Relaxed point defects in GaAl2SiZnN5 (P21)

Each is one defect in a periodic cell, named by the atoms that it adds and removes. Nearby atoms may have rearranged, and its site needn't be the most stable one. Unless it was free, the lattice is the bulk crystal's, which may come from another functional.

Hf in place of one Al atom (Al31Ga16HfN80Si16Zn16, atomic moments summing to 0.6 μB), relaxed in HSE06:
160
Lattice="6.2545 -10.0922 0.0348 6.2545 10.0922 0.0348 -1.4886 0 13.3495" pbc="T T T"
Ga 1.658 2.557 0.828
Al 4.675 -7.572 0.92
N 7.878 -5.586 0.878
Ga 1.589 -2.517 0.908
Al 4.674 -2.513 0.946
Ga 7.843 -2.503 0.94
N 1.618 -0.571 0.854
N 7.873 -0.553 0.899
Al 4.688 2.532 0.945
Ga 7.827 2.537 0.94
N 7.851 4.49 0.892
N 4.644 -5.684 0.962
N 4.652 -0.628 0.969
N 10.899 -0.63 0.999
N 4.65 4.42 0.975
Al 4.674 7.58 0.95
N 6.294 -8.136 1.659
Al 3.101 -5.054 1.843
Ga 6.261 -5.023 1.8
N 6.212 -3.079 1.843
Ga 0.005 0.01 1.769
Al 3.108 -0.001 1.848
Ga 6.27 0.005 1.836
Al 3.105 5.062 1.846
Ga 6.263 5.069 1.838
N 3.173 -3.165 1.856
N 9.425 -3.145 1.899
Al 9.374 0.021 1.897
N 3.188 1.894 1.859
N 9.418 1.916 1.895
N 6.209 1.956 1.857
N 6.209 7.02 1.865
N 6.352 -5.642 3.626
Al 3.105 -2.565 3.633
N 2.979 -0.681 3.632
N 6.384 -0.661 3.648
N 0.166 -0.593 3.631
Al 3.141 2.514 3.635
N 2.929 4.407 3.636
Hf 6.175 -7.741 3.687
Al 6.245 -2.549 3.656
Al 9.34 -2.532 3.673
N 9.173 -0.644 3.675
Al 6.24 2.52 3.655
Al 9.29 2.497 3.686
N 6.382 4.408 3.65
N 9.179 4.405 3.673
Al 6.25 7.586 3.665
N 7.803 -3.303 4.399
N 1.703 1.663 4.431
N 7.756 1.735 4.399
N 7.797 6.796 4.398
Si 7.762 -5.044 4.484
Si 1.596 -0.057 4.489
Zn 4.683 -0.013 4.54
Si 7.76 -0.005 4.494
Zn 4.665 5.048 4.538
Si 7.768 5.051 4.493
Zn 4.637 -5.059 4.561
N 4.65 -3.006 4.625
Zn 10.882 -0.014 4.568
N 4.672 2.055 4.617
N 4.649 7.114 4.612
N 10.692 2.033 4.823
N 7.686 -5.539 6.175
N 1.456 -0.514 6.176
N 7.698 -0.487 6.187
N 7.697 4.56 6.184
Zn 1.593 -2.559 6.262
Si 4.741 -2.538 6.314
Zn 7.844 -2.535 6.283
Zn 1.606 2.512 6.279
Si 4.747 2.51 6.308
Zn 7.841 2.503 6.288
Si 4.737 7.56 6.311
Si 4.674 -7.573 6.415
N 4.882 -5.838 6.436
N 4.901 -0.801 6.404
N 11.15 -0.798 6.44
N 4.895 4.249 6.398
N 6.108 -8.364 7.014
N 6.121 -3.32 7.021
N 6.116 1.725 7.024
N 6.112 6.769 7.017
Si 6.272 -5.055 7.116
Si 0.02 -0.016 7.073
Zn 3.18 -0.016 7.143
Si 6.277 -0.012 7.112
Zn 3.166 5.035 7.126
Si 6.272 5.034 7.108
Zn 3.154 -5.056 7.156
N 3.319 -3.011 7.24
Zn 9.419 -0.012 7.175
N 3.326 2.035 7.233
N 9.568 -3.008 7.267
N 9.521 2.036 7.349
N 6.374 -5.512 8.807
N 0.115 -0.462 8.769
N 6.373 -0.467 8.804
N 6.37 4.582 8.801
Zn 6.347 -7.578 8.889
Si 3.243 -2.518 8.929
Zn 6.349 -2.528 8.881
Si 3.25 2.529 8.918
Zn 6.347 2.518 8.881
Zn 6.346 7.566 8.878
N 3.212 -5.815 9.046
Si 9.495 -2.516 8.958
N 3.225 -0.776 9.026
Si 9.471 2.533 9.012
N 3.222 4.272 9.012
N 9.473 -0.774 9.061
N 1.82 -3.152 9.74
Al 1.678 -0.01 9.74
N 1.832 1.888 9.722
N 4.623 -8.208 9.778
Al 4.773 -5.051 9.762
Al 7.934 -5.051 9.773
N 4.629 -3.165 9.769
N 8.079 -3.155 9.773
Al 4.777 -0.005 9.758
Al 7.926 -0.008 9.783
Al 11.026 -0.003 9.792
N 4.629 1.882 9.766
N 8.054 1.89 9.803
Al 4.772 5.043 9.752
Al 7.92 5.045 9.785
N 4.627 6.929 9.765
Al 1.668 -2.516 11.532
N 1.609 -0.629 11.513
Al 1.687 2.534 11.503
N 1.61 4.424 11.509
Ga 4.764 -7.558 11.589
N 4.82 -5.608 11.562
Ga 4.76 -2.507 11.582
Al 7.925 -2.514 11.565
N 4.82 -0.561 11.559
N 7.856 -0.629 11.553
Ga 4.761 2.537 11.578
Al 7.906 2.534 11.575
N 7.849 4.424 11.556
N 4.816 4.485 11.553
Ga 4.759 7.583 11.581
N 4.819 9.529 11.557
N 0.153 1.89 12.349
N 6.379 -3.142 12.434
Al 0.104 0.007 12.422
N 6.367 1.896 12.443
N 6.376 6.942 12.438
Ga 3.185 -5.036 12.464
Al 6.359 -5.025 12.452
N 3.164 -3.086 12.518
Ga 3.19 0.012 12.469
Al 6.353 0.009 12.469
Ga 9.441 0.01 12.497
N 3.166 1.964 12.515
N 9.405 1.959 12.533
Ga 3.19 5.057 12.47
Al 6.345 5.059 12.464
N 3.165 7.006 12.522

Hf in place of one Al atom (Al31Ga16HfN80Si16Zn16, charge -1), loosely relaxed in HSE06:
160
Lattice="6.2545 -10.0922 0.0348 6.2545 10.0922 0.0348 -1.4886 0 13.3495" pbc="T T T"
Ga 1.671 2.582 0.813
Al 4.669 -7.546 0.901
N 7.891 -5.558 0.871
Ga 1.553 -2.468 0.931
N 10.864 -0.671 0.924
N 1.536 -0.531 0.907
N 7.885 -0.543 0.916
Al 4.683 2.523 0.946
Ga 7.82 2.539 0.933
N 7.844 4.491 0.887
Al 4.672 7.565 0.94
N 4.631 -5.658 0.953
Al 4.663 -2.513 0.954
Ga 7.846 -2.495 0.951
N 4.633 -0.626 0.975
N 4.649 4.409 0.974
N 6.306 -8.027 1.613
Al 3.088 -5.043 1.84
Ga 6.265 -5.046 1.806
N 6.207 -3.087 1.844
Ga 6.268 -0.003 1.835
Al 3.109 5.059 1.847
Ga 6.261 5.056 1.837
N 3.153 -3.153 1.858
N 9.426 -3.154 1.901
Al 3.069 -0.004 1.855
Al 9.432 0.037 1.925
N 3.182 1.895 1.857
N 9.405 1.942 1.873
N 6.203 1.951 1.855
N 6.196 6.993 1.871
Ga 6.058 -10.013 1.959
N 6.352 -5.699 3.626
Al 3.112 -2.57 3.64
Al 3.133 2.503 3.632
N 2.929 4.394 3.637
Hf 6.166 -7.856 3.65
Al 6.244 -2.559 3.656
Al 9.337 -2.556 3.677
N 0.307 -0.76 3.711
N 3.04 -0.679 3.652
N 6.374 -0.669 3.651
N 9.131 -0.692 3.68
Al 6.242 2.509 3.652
Al 9.294 2.488 3.674
N 6.39 4.394 3.654
N 9.186 4.39 3.663
Al 6.278 7.518 3.685
N 7.793 -3.329 4.399
Zn 10.92 0.016 4.354
N 1.692 1.643 4.426
N 7.758 1.721 4.394
N 7.83 6.751 4.419
Si 7.749 -5.07 4.477
Si 1.646 -0.102 4.518
Zn 4.704 -0.008 4.548
Si 7.756 -0.024 4.492
Zn 4.665 5.031 4.537
Si 7.787 5.022 4.498
Zn 4.652 -5.089 4.557
N 4.657 -3.021 4.633
N 4.67 2.059 4.62
N 4.648 7.082 4.611
N 4.444 -7.994 4.79
N 7.688 -5.543 6.178
N 1.496 -0.505 6.219
N 7.697 -0.488 6.192
N 7.7 4.541 6.192
Zn 1.599 -2.553 6.259
Si 4.747 -2.541 6.317
Zn 7.85 -2.537 6.275
Zn 1.604 2.506 6.271
Si 4.75 2.512 6.309
Zn 7.852 2.486 6.284
Si 4.747 7.575 6.293
Si 4.681 -7.552 6.411
N 4.905 -0.803 6.413
N 11.165 -0.786 6.394
N 4.899 4.249 6.402
N 4.883 -5.817 6.456
N 6.111 -8.36 7.008
N 6.13 -3.315 7.028
N 6.118 1.723 7.024
N 6.117 6.771 7.012
Si 6.279 -5.05 7.124
Si 0.023 -0.016 7.058
Si 6.28 -0.014 7.116
Zn 9.45 -0.01 7.134
Zn 3.171 5.043 7.119
Si 6.277 5.035 7.106
Zn 3.152 -5.05 7.158
Zn 3.2 -0.01 7.17
N 3.329 2.041 7.234
N 3.325 -3.008 7.251
N 9.578 -3 7.26
N 9.531 2.042 7.348
N 6.379 -5.507 8.815
N 0.112 -0.454 8.764
N 6.369 -0.462 8.809
N 6.371 4.587 8.802
Zn 6.348 -7.576 8.883
Si 3.243 -2.513 8.937
Zn 6.351 -2.523 8.885
Si 9.5 -2.506 8.95
Si 3.251 2.534 8.917
Zn 6.346 2.523 8.876
Zn 6.344 7.576 8.87
N 3.225 -0.773 9.048
N 9.475 -0.764 9.044
Si 9.474 2.538 9.008
N 3.224 4.278 9.008
N 3.21 -5.809 9.051
N 1.816 -3.143 9.746
N 1.833 1.891 9.718
N 4.625 -8.2 9.776
Al 4.774 -5.047 9.764
Al 7.939 -5.045 9.774
N 4.63 -3.161 9.774
N 8.084 -3.149 9.768
Al 1.666 -0.007 9.75
Al 4.778 -0.001 9.773
Al 7.928 -0.002 9.772
Al 11.027 0.003 9.786
N 4.629 1.886 9.763
N 8.053 1.897 9.794
Al 4.772 5.049 9.751
Al 7.918 5.054 9.787
N 4.628 6.934 9.761
Al 1.656 -2.499 11.542
N 1.587 -0.614 11.531
N 7.845 -0.621 11.533
Al 1.685 2.537 11.499
N 1.607 4.428 11.506
N 4.818 4.485 11.549
N 4.817 9.536 11.545
Ga 4.762 -7.553 11.592
N 4.818 -5.6 11.564
Ga 4.757 -2.499 11.589
Al 7.928 -2.504 11.562
N 4.816 -0.554 11.572
Ga 4.758 2.538 11.577
Al 7.9 2.543 11.567
N 7.843 4.436 11.556
Ga 4.756 7.591 11.581
N 0.154 1.897 12.339
N 6.381 -3.129 12.432
N 6.365 1.898 12.433
N 6.368 6.957 12.45
Ga 3.182 -5.019 12.463
Al 6.358 -5.01 12.45
N 3.157 -3.071 12.518
Al 0.073 0.014 12.467
Ga 3.179 0.013 12.479
Al 6.357 0.01 12.482
Ga 9.438 0.012 12.483
N 3.163 1.968 12.512
N 9.396 1.967 12.519
Ga 3.191 5.05 12.468
Al 6.339 5.074 12.469
N 3.163 6.99 12.509
